Relaxed structures from a DFT study of Pd on W's site in free-standing monolayer 2H-WSe2

They can include metastable forms and reference structures, such as a clean host or a free molecule. Learned potentials proposed many of the starting structures, and made any amorphous part.

A slab (PdSe72W35, charge +1, net moment 1 μB), relaxed in HSE06:
108
Lattice="19.7233 0 0 -9.8616 17.0809 0 0 0 19" pbc="T T F"
Se -0.029 2.122 7.675
Se 16.397 1.899 7.825
Se 4.927 4.741 7.84
Se -1.679 4.836 7.788
Se 1.658 4.831 7.791
Se 14.769 4.765 7.837
Se -3.3 7.62 7.843
Se -0.001 7.635 7.832
Se 3.297 7.617 7.848
Se 3.259 1.847 7.855
Se 6.563 1.888 7.854
Se 9.849 1.898 7.852
Se 13.125 1.896 7.85
Se 8.209 4.743 7.857
Se 11.489 4.748 7.853
Se 6.576 7.594 7.862
Se 9.854 7.595 7.87
Se 13.135 7.6 7.861
Se -4.925 10.432 7.873
Se 4.94 10.446 7.874
Se 8.226 10.444 7.892
Se 11.499 10.439 7.891
Se -1.638 10.451 7.858
Se 1.652 10.455 7.857
Se -6.538 13.243 7.892
Se -3.268 13.271 7.877
Se 0.01 13.287 7.864
Se 3.294 13.288 7.879
Se 6.576 13.282 7.888
Se -4.886 16.084 7.874
Se -1.633 16.126 7.865
Se 1.642 16.132 7.862
Se 4.914 16.112 7.859
Se 9.871 13.301 7.958
Se -8.144 16.071 7.967
Se 8.246 16.177 8.01
W -1.689 2.932 9.412
W 1.586 2.925 9.409
W 9.864 0.007 9.522
W 13.143 0.001 9.525
W 16.342 0.028 9.546
W 4.908 2.842 9.502
W 8.205 2.841 9.517
W 11.489 2.849 9.515
W 14.772 2.866 9.497
W -3.304 5.724 9.496
W -0.005 5.724 9.469
W 3.29 5.709 9.498
W 6.562 5.689 9.516
W 9.851 5.69 9.522
W 13.135 5.698 9.514
W 4.934 8.541 9.525
W 8.211 8.534 9.538
W 11.5 8.534 9.538
W 14.79 8.535 9.525
W -1.646 8.551 9.511
W 1.645 8.554 9.511
W -3.274 11.376 9.536
W 0.008 11.391 9.526
W 3.288 11.386 9.534
W -1.627 14.23 9.533
W 1.643 14.239 9.531
W -3.275 17.076 9.53
W -6.558 11.356 9.555
W 6.573 11.383 9.553
W 9.865 11.37 9.572
W -8.113 14.166 9.613
W -4.898 14.201 9.558
W 4.933 14.232 9.551
W 8.152 14.209 9.602
W -6.491 17.02 9.561
Pd 9.958 16.552 9.74
Se -0.031 1.86 10.978
Se 3.212 1.906 11.127
Se 16.442 1.954 11.142
Se -1.646 4.767 11.136
Se 1.625 4.76 11.134
Se 6.551 1.907 11.177
Se 9.851 1.904 11.183
Se 13.141 1.913 11.174
Se 4.91 4.736 11.169
Se 8.204 4.739 11.179
Se 11.496 4.744 11.18
Se 14.785 4.758 11.167
Se -3.283 7.593 11.179
Se -0.001 7.592 11.162
Se 3.28 7.591 11.175
Se 6.564 7.576 11.191
Se 9.854 7.576 11.195
Se 13.148 7.579 11.19
Se -4.905 10.407 11.205
Se -1.628 10.429 11.19
Se 1.644 10.434 11.19
Se 4.921 10.424 11.201
Se 8.209 10.416 11.217
Se 11.513 10.41 11.22
Se 6.529 13.248 11.248
Se -3.245 13.263 11.209
Se 0.012 13.282 11.196
Se 3.276 13.282 11.199
Se 9.865 13.261 11.241
Se -4.852 16.102 11.227
Se -1.624 16.134 11.191
Se 1.638 16.141 11.189
Se 4.889 16.132 11.225
Se -6.489 13.202 11.256
Se -8.011 16.006 11.325
Se 8.11 16.105 11.26

A slab (PdSe72W35), relaxed in HSE06:
108
Lattice="19.7233 0 0 -9.8616 17.0809 0 0 0 19" pbc="T T F"
Se 0.046 2.08 7.673
Se 16.463 1.844 7.84
Se 3.358 1.92 7.781
Se 6.606 1.899 7.832
Se 9.877 1.898 7.834
Se 13.163 1.888 7.839
Se 11.517 4.743 7.838
Se 14.799 4.74 7.822
Se -1.653 4.81 7.777
Se 1.683 4.811 7.78
Se 4.96 4.775 7.817
Se 8.239 4.751 7.832
Se -3.293 7.611 7.829
Se 0.002 7.625 7.811
Se 3.296 7.617 7.821
Se 6.589 7.605 7.842
Se 13.15 7.595 7.844
Se 1.634 10.447 7.839
Se -1.653 10.452 7.837
Se -0.014 13.287 7.843
Se -4.928 16.125 7.843
Se -1.646 16.133 7.839
Se 1.63 16.125 7.845
Se 9.871 7.598 7.851
Se -4.94 10.447 7.854
Se 4.92 10.429 7.853
Se 8.224 10.444 7.873
Se 11.496 10.45 7.873
Se 6.527 13.237 7.874
Se -6.578 13.288 7.864
Se -3.298 13.292 7.858
Se 3.262 13.269 7.857
Se 9.848 13.313 7.948
Se 4.882 16.082 7.859
Se 8.122 16.056 7.951
Se -8.268 16.205 8.015
W -1.571 2.897 9.395
W 1.726 2.886 9.396
W 0.005 5.718 9.449
W 6.58 0 9.502
W 9.857 0.004 9.502
W 3.374 0.093 9.516
W 11.521 2.842 9.498
W 14.82 2.845 9.485
W 4.958 2.875 9.475
W 8.24 2.854 9.495
W -3.287 5.705 9.479
W 3.305 5.727 9.475
W 6.595 5.703 9.493
W 9.875 5.693 9.502
W 13.164 5.688 9.496
W -4.929 8.541 9.504
W -1.641 8.55 9.49
W 1.644 8.546 9.49
W 4.927 8.534 9.504
W 8.224 8.539 9.518
W 11.514 8.537 9.518
W -6.573 11.387 9.531
W -3.288 11.389 9.512
W -0.012 11.389 9.505
W 3.268 11.374 9.516
W 6.55 11.351 9.536
W -4.938 14.232 9.529
W -1.646 14.241 9.509
W 1.622 14.228 9.513
W 4.889 14.194 9.541
W 6.481 17.03 9.546
W 3.269 17.072 9.511
W 9.858 11.375 9.554
W -8.141 14.221 9.582
W 8.092 14.161 9.6
Pd 9.741 16.486 9.724
Se 0.049 1.802 10.927
Se 6.588 1.916 11.149
Se 16.51 1.902 11.114
Se 3.311 1.973 11.143
Se -1.62 4.745 11.111
Se 1.652 4.748 11.104
Se 4.944 4.766 11.144
Se 0.002 7.584 11.141
Se 9.874 1.904 11.162
Se 13.174 1.906 11.157
Se 8.231 4.746 11.16
Se 11.522 4.74 11.159
Se 14.816 4.738 11.151
Se -3.276 7.588 11.153
Se 3.279 7.589 11.159
Se 6.576 7.583 11.168
Se 9.871 7.58 11.174
Se 13.163 7.578 11.168
Se -4.92 10.426 11.177
Se -1.646 10.432 11.167
Se 1.623 10.425 11.168
Se 4.898 10.403 11.184
Se 8.21 10.413 11.2
Se 11.515 10.421 11.195
Se 6.475 13.192 11.24
Se -6.528 13.252 11.228
Se -3.28 13.287 11.176
Se -0.017 13.281 11.174
Se 3.236 13.259 11.189
Se 9.859 13.271 11.218
Se -8.112 16.119 11.235
Se -4.911 16.148 11.192
Se -1.645 16.142 11.168
Se 1.619 16.133 11.171
Se 4.846 16.1 11.206
Se 7.977 15.985 11.327

A slab (PdSe72W35, charge -1, net moment 1 μB), relaxed in HSE06:
108
Lattice="19.7233 0 0 -9.8616 17.0809 0 0 0 19" pbc="T T F"
Se 8.103 16.045 7.701
Se 13.143 1.899 7.838
Se 16.456 1.91 7.848
Se -1.633 4.815 7.848
Se 14.8 4.752 7.85
Se 9.862 7.576 7.846
Se 13.153 7.584 7.847
Se -4.923 10.436 7.849
Se 1.637 10.442 7.85
Se 4.92 10.425 7.835
Se 8.209 10.408 7.834
Se 11.522 10.417 7.847
Se 6.553 13.242 7.8
Se 9.882 13.227 7.807
Se -0.008 13.285 7.849
Se 3.269 13.273 7.828
Se 1.627 16.128 7.841
Se 4.879 16.116 7.793
Se 6.553 1.895 7.887
Se 9.851 1.895 7.856
Se 4.919 4.729 7.886
Se 8.209 4.734 7.865
Se 11.504 4.74 7.851
Se 1.648 4.79 7.883
Se -3.287 7.61 7.854
Se 0.002 7.615 7.87
Se 3.287 7.6 7.865
Se 6.566 7.574 7.855
Se -1.642 10.447 7.854
Se -6.544 13.272 7.85
Se -3.286 13.285 7.87
Se -4.919 16.122 7.877
Se -1.648 16.131 7.867
Se 3.244 1.879 7.963
Se -0.026 1.959 7.996
Se -8.262 16.1 8.021
W 8.234 14.163 9.42
W 6.544 17.034 9.418
W 8.217 2.84 9.53
W 11.503 2.841 9.509
W 14.787 2.844 9.498
W -3.287 5.722 9.52
W 0.003 5.738 9.549
W 3.294 5.724 9.545
W 6.57 5.688 9.529
W 9.862 5.686 9.514
W 13.152 5.69 9.509
W -4.934 8.544 9.512
W 4.932 8.547 9.516
W 8.216 8.522 9.505
W 11.508 8.523 9.507
W -1.648 8.561 9.522
W 1.647 8.562 9.525
W -6.556 11.377 9.515
W -3.284 11.38 9.52
W 0.001 11.394 9.516
W 3.286 11.386 9.502
W 6.558 11.369 9.489
W 9.856 11.357 9.491
W 11.51 14.089 9.537
W -4.917 14.229 9.543
W -1.636 14.23 9.524
W 1.64 14.23 9.503
W 4.921 14.229 9.465
W -3.277 17.072 9.544
W 0.002 17.079 9.517
W 3.276 17.073 9.492
W 4.93 2.848 9.565
W -1.705 2.988 9.555
W 1.621 2.978 9.605
W -6.505 16.998 9.599
Pd 0.53 0.356 9.731
Se 8.318 16.167 10.97
Se 16.429 1.842 11.131
Se 6.587 13.293 11.119
Se 4.944 16.119 11.13
Se 3.283 1.896 11.225
Se 6.587 1.894 11.206
Se 9.872 1.893 11.18
Se 13.153 1.888 11.161
Se 8.225 4.743 11.183
Se 11.51 4.738 11.17
Se 14.791 4.736 11.168
Se -1.665 4.839 11.235
Se 4.937 4.758 11.207
Se 1.66 4.856 11.247
Se -3.298 7.615 11.181
Se -0.002 7.64 11.194
Se 3.298 7.63 11.192
Se 6.577 7.595 11.178
Se 9.862 7.585 11.17
Se 13.147 7.584 11.172
Se -4.928 10.429 11.181
Se 8.208 10.423 11.156
Se 11.502 10.421 11.162
Se -1.639 10.451 11.184
Se 1.65 10.46 11.179
Se 4.933 10.45 11.169
Se -6.549 13.239 11.216
Se 9.812 13.239 11.155
Se -3.27 13.269 11.189
Se 0.013 13.287 11.179
Se 3.301 13.29 11.152
Se -4.86 16.097 11.244
Se -1.62 16.124 11.19
Se 1.654 16.126 11.167
Se -0.032 2.126 11.299
Se -8.116 16.007 11.261

A slab (PdSe72W35, charge -2), relaxed in HSE06:
108
Lattice="19.7233 0 0 -9.8616 17.0809 0 0 0 19" pbc="T T F"
Se 0 1.997 7.7
Se 3.338 1.896 7.827
Se 16.385 1.896 7.826
Se -1.658 4.763 7.799
Se 1.658 4.763 7.799
Se 4.944 4.762 7.842
Se 14.78 4.762 7.842
Se -3.29 7.601 7.841
Se 0 7.601 7.832
Se 3.291 7.602 7.841
Se 6.593 1.888 7.856
Se 9.862 1.897 7.851
Se 13.13 1.888 7.856
Se 8.223 4.752 7.852
Se 11.5 4.752 7.852
Se 6.583 7.61 7.859
Se 9.862 7.611 7.87
Se 13.141 7.61 7.859
Se -4.928 10.442 7.871
Se -1.642 10.441 7.851
Se 1.643 10.441 7.851
Se 4.929 10.442 7.871
Se 8.228 10.469 7.896
Se 11.497 10.468 7.896
Se -6.554 13.283 7.89
Se -3.279 13.28 7.877
Se 0.001 13.278 7.856
Se 3.281 13.28 7.877
Se 6.555 13.283 7.89
Se -4.895 16.101 7.852
Se -1.633 16.122 7.855
Se 1.634 16.122 7.855
Se 4.896 16.101 7.852
Se 9.863 13.349 7.983
Se -8.194 16.19 8.048
Se 8.198 16.192 8.048
W 1.697 2.858 9.424
W 18.026 2.858 9.424
W 4.946 2.863 9.5
W 8.227 2.851 9.511
W 11.497 2.851 9.511
W 14.777 2.863 9.5
W -3.28 5.707 9.492
W 0 5.687 9.465
W 3.281 5.708 9.493
W 6.583 5.707 9.509
W 9.862 5.7 9.516
W 13.141 5.707 9.509
W -4.924 8.538 9.518
W -1.642 8.54 9.503
W 1.643 8.54 9.503
W 4.925 8.538 9.518
W 8.216 8.552 9.533
W 11.508 8.552 9.533
W -3.272 11.377 9.528
W 0.001 11.38 9.517
W 3.273 11.377 9.528
W -1.627 14.23 9.524
W 1.628 14.23 9.524
W -3.267 17.057 9.522
W 0.001 17.079 9.515
W 3.268 17.058 9.522
W 3.455 0.055 9.557
W 16.272 0.055 9.557
W -6.552 11.382 9.551
W 6.554 11.382 9.551
W 9.862 11.398 9.576
W -8.095 14.207 9.622
W -4.907 14.221 9.555
W 4.909 14.221 9.555
W 8.097 14.208 9.622
Pd 9.863 16.424 9.779
Se 0 1.722 10.948
Se -1.63 4.713 11.124
Se 1.63 4.713 11.124
Se 0 7.566 11.148
Se 6.583 1.904 11.167
Se 9.862 1.902 11.174
Se 13.141 1.904 11.167
Se 3.29 1.962 11.159
Se 16.434 1.962 11.159
Se 8.217 4.748 11.172
Se 11.506 4.749 11.172
Se 4.931 4.76 11.159
Se 14.793 4.76 11.158
Se -3.273 7.579 11.168
Se 3.274 7.579 11.168
Se 6.569 7.591 11.181
Se 9.862 7.591 11.185
Se 13.155 7.591 11.181
Se -4.904 10.415 11.193
Se -1.631 10.419 11.18
Se 1.632 10.419 11.18
Se 4.905 10.416 11.193
Se 8.208 10.434 11.211
Se 11.517 10.434 11.211
Se -3.252 13.27 11.194
Se 0.001 13.271 11.186
Se 3.253 13.27 11.194
Se 9.862 13.297 11.239
Se -4.855 16.12 11.24
Se -1.624 16.129 11.184
Se 1.626 16.129 11.184
Se 4.857 16.121 11.239
Se -6.491 13.231 11.258
Se 6.493 13.231 11.258
Se -8.012 16.088 11.3
Se 8.015 16.089 11.299

A slab (PdSe72W35, charge +2), relaxed in rev-vdW-DF2:
108
Lattice="19.8263 0 0 -9.9132 17.1701 0 0 0 19" pbc="T T F"
Se -0.001 2.159 7.665
Se 3.294 1.875 7.831
Se 6.611 1.902 7.848
Se 9.913 1.907 7.845
Se 13.215 1.902 7.847
Se 16.531 1.875 7.828
Se 4.966 4.772 7.834
Se 14.86 4.773 7.833
Se -1.681 4.875 7.779
Se 1.68 4.872 7.78
Se -3.318 7.661 7.843
Se 0 7.679 7.829
Se 3.318 7.66 7.843
Se 8.264 4.767 7.851
Se 11.562 4.768 7.851
Se 6.618 7.634 7.854
Se 9.913 7.63 7.864
Se 13.208 7.634 7.855
Se -4.962 10.494 7.871
Se -1.655 10.51 7.855
Se 1.655 10.51 7.855
Se 4.962 10.494 7.871
Se 8.269 10.49 7.887
Se 11.558 10.49 7.887
Se -6.6 13.333 7.891
Se -3.302 13.35 7.876
Se 3.301 13.349 7.875
Se 6.6 13.333 7.891
Se 0 13.358 7.861
Se 9.913 13.359 7.948
Se -4.931 16.18 7.865
Se -1.65 16.214 7.863
Se 1.65 16.214 7.862
Se 4.931 16.179 7.864
Se -8.245 16.205 7.988
Se 8.245 16.205 7.986
W -1.643 2.957 9.414
W 1.645 2.956 9.419
W 6.609 0.003 9.546
W 9.913 0.012 9.539
W 13.217 0.003 9.545
W 4.945 2.861 9.515
W 8.262 2.856 9.532
W 11.564 2.856 9.532
W 14.882 2.861 9.514
W -3.318 5.744 9.514
W 3.317 5.743 9.513
W 6.607 5.722 9.53
W 9.913 5.717 9.538
W 13.22 5.721 9.53
W 0 5.754 9.484
W -1.655 8.599 9.529
W 1.655 8.599 9.528
W 4.965 8.58 9.542
W 14.861 8.58 9.543
W 0 11.451 9.544
W 1.645 14.309 9.55
W 8.26 8.573 9.555
W 11.566 8.573 9.555
W -3.302 11.441 9.554
W 3.302 11.441 9.553
W 6.606 11.426 9.572
W 9.913 11.424 9.59
W 13.22 11.426 9.572
W -8.199 14.255 9.627
W -4.947 14.292 9.573
W -1.645 14.309 9.55
W 4.947 14.292 9.572
W 8.199 14.255 9.627
W -6.533 17.145 9.573
W 6.533 17.145 9.572
Pd 9.913 16.714 9.779
Se 0.001 1.903 11.025
Se 3.249 1.934 11.172
Se 6.597 1.921 11.213
Se 9.914 1.915 11.223
Se 13.23 1.921 11.212
Se 16.579 1.934 11.169
Se -1.645 4.794 11.171
Se 1.645 4.796 11.172
Se 4.95 4.766 11.204
Se 8.258 4.764 11.215
Se 11.569 4.764 11.215
Se 14.877 4.765 11.204
Se -3.302 7.632 11.214
Se 0 7.634 11.199
Se 3.302 7.632 11.214
Se 6.606 7.613 11.23
Se 9.913 7.611 11.233
Se 13.22 7.613 11.23
Se -4.942 10.469 11.242
Se -1.646 10.487 11.229
Se 1.646 10.487 11.229
Se 4.942 10.469 11.241
Se -3.28 13.343 11.243
Se 3.28 13.343 11.243
Se 0 13.353 11.235
Se -1.643 16.224 11.227
Se 1.643 16.224 11.226
Se 8.253 10.46 11.257
Se 11.573 10.46 11.258
Se -6.551 13.293 11.289
Se 6.551 13.294 11.288
Se 9.913 13.317 11.288
Se -8.108 16.133 11.335
Se 8.108 16.134 11.334
Se -4.9 16.2 11.265
Se 4.9 16.2 11.264

A slab (PdSe72W35, charge +1, net moment 1 μB), relaxed in rev-vdW-DF2:
108
Lattice="19.8263 0 0 -9.9132 17.1701 0 0 0 19" pbc="T T F"
Se 0.019 2.114 7.661
Se 3.332 1.898 7.801
Se 6.623 1.905 7.828
Se 9.919 1.907 7.827
Se 13.22 1.901 7.829
Se 16.532 1.868 7.817
Se 4.973 4.784 7.812
Se 8.27 4.771 7.83
Se 11.567 4.768 7.832
Se 14.866 4.771 7.815
Se -1.674 4.852 7.769
Se 1.683 4.854 7.765
Se 6.619 7.638 7.837
Se 9.916 7.633 7.846
Se 13.212 7.634 7.838
Se -3.315 7.656 7.823
Se 0 7.671 7.808
Se 3.315 7.658 7.82
Se -1.659 10.508 7.835
Se 1.649 10.505 7.835
Se 4.954 10.49 7.849
Se -0.006 13.357 7.84
Se -4.938 16.19 7.839
Se -1.651 16.216 7.84
Se 1.645 16.212 7.84
Se 4.923 16.175 7.849
Se -4.964 10.497 7.851
Se 8.267 10.493 7.867
Se 11.556 10.496 7.868
Se -6.608 13.345 7.868
Se 3.292 13.345 7.853
Se 6.584 13.321 7.868
Se -3.308 13.354 7.856
Se 9.906 13.369 7.934
Se 8.209 16.174 7.949
Se -8.265 16.243 7.981
W -1.617 2.924 9.399
W 1.68 2.933 9.407
W 3.397 0.024 9.545
W 6.611 0.001 9.522
W 9.912 0.008 9.518
W 13.208 -0.001 9.523
W 4.964 2.876 9.494
W 8.271 2.861 9.512
W 11.57 2.857 9.512
W 14.886 2.861 9.495
W -3.313 5.741 9.494
W 0.004 5.749 9.464
W 3.319 5.748 9.492
W 6.615 5.725 9.509
W 9.918 5.719 9.517
W 13.224 5.719 9.511
W -1.654 8.595 9.507
W 1.653 8.594 9.507
W 4.958 8.58 9.521
W 8.262 8.577 9.534
W 11.568 8.577 9.534
W 14.866 8.583 9.522
W -3.305 11.443 9.531
W 3.295 11.438 9.531
W 13.219 11.435 9.55
W -0.005 11.45 9.522
W -4.955 14.301 9.55
W -1.649 14.312 9.528
W 1.639 14.306 9.528
W 6.596 11.419 9.551
W 9.91 11.428 9.569
W 8.17 14.249 9.609
W -8.197 14.274 9.603
W 4.934 14.28 9.552
W 6.531 17.139 9.552
Pd 9.854 16.632 9.746
Se 0.023 1.849 10.987
Se 16.582 1.925 11.148
Se -1.639 4.776 11.144
Se 1.65 4.784 11.149
Se 6.609 1.923 11.19
Se 9.918 1.914 11.2
Se 13.234 1.918 11.191
Se 3.286 1.954 11.162
Se 4.957 4.778 11.183
Se 8.264 4.767 11.195
Se 11.573 4.764 11.195
Se 14.883 4.764 11.185
Se -3.298 7.629 11.192
Se 0 7.627 11.177
Se 3.298 7.63 11.194
Se 6.606 7.617 11.206
Se 9.916 7.614 11.211
Se 13.224 7.615 11.206
Se -4.945 10.474 11.218
Se -1.649 10.486 11.205
Se 1.639 10.483 11.205
Se 4.934 10.464 11.219
Se 8.252 10.463 11.235
Se 11.572 10.467 11.233
Se -3.288 13.348 11.217
Se 3.269 13.337 11.222
Se -0.007 13.352 11.212
Se -4.913 16.211 11.242
Se -1.646 16.225 11.204
Se 1.638 16.221 11.205
Se 4.891 16.195 11.237
Se -6.56 13.307 11.265
Se 6.533 13.28 11.27
Se 9.909 13.327 11.26
Se 8.067 16.106 11.339
Se -8.122 16.165 11.299

A slab (PdSe72W35, net moment 2 μB), relaxed in rev-vdW-DF2:
108
Lattice="19.8263 0 0 -9.9132 17.1701 0 0 0 19" pbc="T T F"
Se 0 2.073 7.68
Se 3.325 1.89 7.822
Se 6.621 1.902 7.837
Se 9.913 1.909 7.835
Se 13.206 1.902 7.837
Se 16.502 1.89 7.822
Se -1.672 4.83 7.779
Se 1.672 4.83 7.779
Se 4.967 4.779 7.825
Se 8.265 4.774 7.838
Se 11.562 4.774 7.838
Se 14.859 4.779 7.825
Se 6.616 7.642 7.845
Se 13.21 7.642 7.845
Se -3.312 7.65 7.83
Se 0 7.659 7.819
Se 3.313 7.65 7.83
Se -1.653 10.501 7.841
Se 1.653 10.501 7.841
Se 0 13.352 7.845
Se -4.919 16.182 7.84
Se -1.644 16.211 7.844
Se 1.644 16.211 7.844
Se 4.919 16.182 7.84
Se 9.913 7.641 7.854
Se -4.958 10.496 7.857
Se 4.958 10.496 7.857
Se 8.269 10.508 7.876
Se 11.557 10.508 7.876
Se -6.594 13.345 7.876
Se -3.298 13.348 7.862
Se 3.298 13.348 7.862
Se 6.594 13.344 7.876
Se 9.913 13.391 7.946
Se -8.231 16.241 7.988
Se 8.23 16.241 7.988
W -1.665 2.916 9.422
W 1.665 2.916 9.422
W 9.913 0.005 9.523
W 4.964 2.87 9.505
W 8.265 2.863 9.518
W 11.561 2.863 9.518
W 14.862 2.87 9.505
W -3.309 5.74 9.502
W 0 5.736 9.474
W 3.309 5.74 9.501
W 6.611 5.728 9.517
W 9.913 5.725 9.523
W 13.215 5.728 9.517
W -4.957 8.583 9.527
W -1.653 8.591 9.514
W 1.653 8.591 9.513
W 4.957 8.583 9.527
W 8.26 8.586 9.539
W 11.567 8.586 9.54
W -3.296 11.438 9.537
W 0 11.446 9.527
W 3.296 11.438 9.536
W -1.641 14.307 9.533
W 1.641 14.307 9.533
W -3.291 17.163 9.529
W 3.291 17.163 9.529
W 3.433 0.004 9.56
W 16.393 0.004 9.56
W -6.597 11.435 9.556
W 6.597 11.435 9.556
W 9.913 11.443 9.575
W -8.172 14.277 9.614
W -4.938 14.297 9.558
W 4.938 14.297 9.558
W 8.172 14.277 9.614
Pd 9.913 16.596 9.756
Se 0 1.828 11.015
Se 3.28 1.948 11.167
Se 6.609 1.918 11.197
Se 9.913 1.914 11.204
Se 13.217 1.918 11.197
Se 16.547 1.948 11.167
Se -1.642 4.767 11.158
Se 1.642 4.767 11.158
Se 4.953 4.775 11.189
Se 8.259 4.77 11.2
Se 11.567 4.77 11.2
Se 14.873 4.775 11.189
Se -3.297 7.626 11.199
Se 0 7.62 11.182
Se 3.297 7.626 11.198
Se 6.604 7.623 11.21
Se 9.913 7.623 11.214
Se 13.222 7.623 11.211
Se -4.938 10.472 11.223
Se -1.643 10.481 11.21
Se 1.643 10.481 11.21
Se 4.938 10.472 11.223
Se 8.253 10.477 11.238
Se 11.573 10.477 11.238
Se -3.275 13.341 11.223
Se 0 13.347 11.216
Se 3.275 13.341 11.223
Se -1.636 16.219 11.211
Se 1.636 16.219 11.211
Se -6.543 13.302 11.274
Se 6.542 13.302 11.274
Se 9.913 13.347 11.263
Se -8.082 16.161 11.32
Se -4.884 16.2 11.259
Se 4.884 16.2 11.259
Se 8.082 16.161 11.32

A slab (PdSe72W35, charge -1, net moment 1 μB), relaxed in rev-vdW-DF2:
108
Lattice="19.8263 0 0 -9.9132 17.1701 0 0 0 19" pbc="T T F"
Se -0.001 2.029 7.678
Se 3.341 1.898 7.8
Se 6.622 1.902 7.826
Se 9.913 1.908 7.824
Se 13.203 1.902 7.826
Se 16.484 1.899 7.798
Se -1.671 4.809 7.77
Se 1.671 4.808 7.771
Se 4.968 4.783 7.811
Se 8.265 4.774 7.826
Se 11.561 4.774 7.825
Se 14.857 4.784 7.81
Se -3.309 7.647 7.814
Se 3.309 7.647 7.814
Se 6.615 7.644 7.833
Se 9.913 7.644 7.842
Se 13.211 7.645 7.832
Se 0 7.652 7.803
Se -4.955 10.495 7.843
Se -1.651 10.5 7.826
Se 1.652 10.5 7.826
Se 4.955 10.495 7.843
Se -3.297 13.35 7.85
Se 0 13.353 7.831
Se 3.298 13.35 7.85
Se -4.922 16.184 7.828
Se -1.645 16.211 7.831
Se 1.645 16.211 7.83
Se 4.924 16.185 7.827
Se 8.269 10.513 7.866
Se 11.557 10.513 7.866
Se -6.59 13.344 7.862
Se 6.591 13.345 7.862
Se 9.913 13.402 7.947
Se -8.229 16.247 7.993
Se 8.232 16.25 7.994
W 1.675 2.884 9.41
W 18.147 2.884 9.41
W 3.444 0.036 9.545
W 9.913 0.003 9.51
W 16.383 0.039 9.544
W 4.965 2.877 9.491
W 8.267 2.864 9.505
W 11.559 2.864 9.505
W 14.86 2.877 9.49
W -3.307 5.741 9.485
W 0 5.73 9.457
W 3.306 5.74 9.486
W 6.612 5.73 9.503
W 9.913 5.726 9.51
W 13.214 5.73 9.503
W -4.951 8.583 9.512
W -1.651 8.588 9.497
W 1.651 8.588 9.497
W 4.951 8.583 9.512
W 8.259 8.59 9.526
W 11.567 8.59 9.526
W -6.591 11.435 9.543
W -3.293 11.438 9.522
W 0 11.445 9.512
W 3.294 11.438 9.522
W 6.591 11.436 9.543
W -4.936 14.295 9.546
W -1.639 14.307 9.519
W 1.639 14.307 9.519
W 4.938 14.296 9.546
W -3.292 17.158 9.515
W 3.292 17.158 9.514
W 9.913 11.447 9.565
W -8.151 14.276 9.609
W 8.151 14.277 9.609
Pd 9.915 16.517 9.751
Se -0.002 1.763 10.961
Se -1.641 4.751 11.135
Se 1.64 4.751 11.136
Se 6.609 1.919 11.182
Se 9.913 1.913 11.189
Se 13.216 1.919 11.181
Se 3.292 1.957 11.165
Se 16.532 1.958 11.165
Se 4.953 4.78 11.175
Se 8.259 4.771 11.186
Se 11.567 4.771 11.186
Se 14.872 4.78 11.174
Se -3.292 7.623 11.183
Se 0 7.613 11.165
Se 3.292 7.623 11.183
Se 6.602 7.626 11.195
Se 9.913 7.625 11.199
Se 13.224 7.625 11.194
Se -4.932 10.469 11.208
Se -1.641 10.478 11.194
Se 1.641 10.478 11.194
Se 4.933 10.47 11.208
Se 8.251 10.481 11.224
Se 11.576 10.481 11.224
Se -3.272 13.341 11.208
Se 0 13.346 11.201
Se 3.273 13.342 11.208
Se 9.913 13.353 11.249
Se -4.891 16.204 11.246
Se -1.638 16.219 11.197
Se 1.639 16.219 11.196
Se 4.893 16.205 11.245
Se -6.532 13.296 11.267
Se 6.533 13.298 11.267
Se -8.063 16.153 11.322
Se 8.065 16.156 11.32
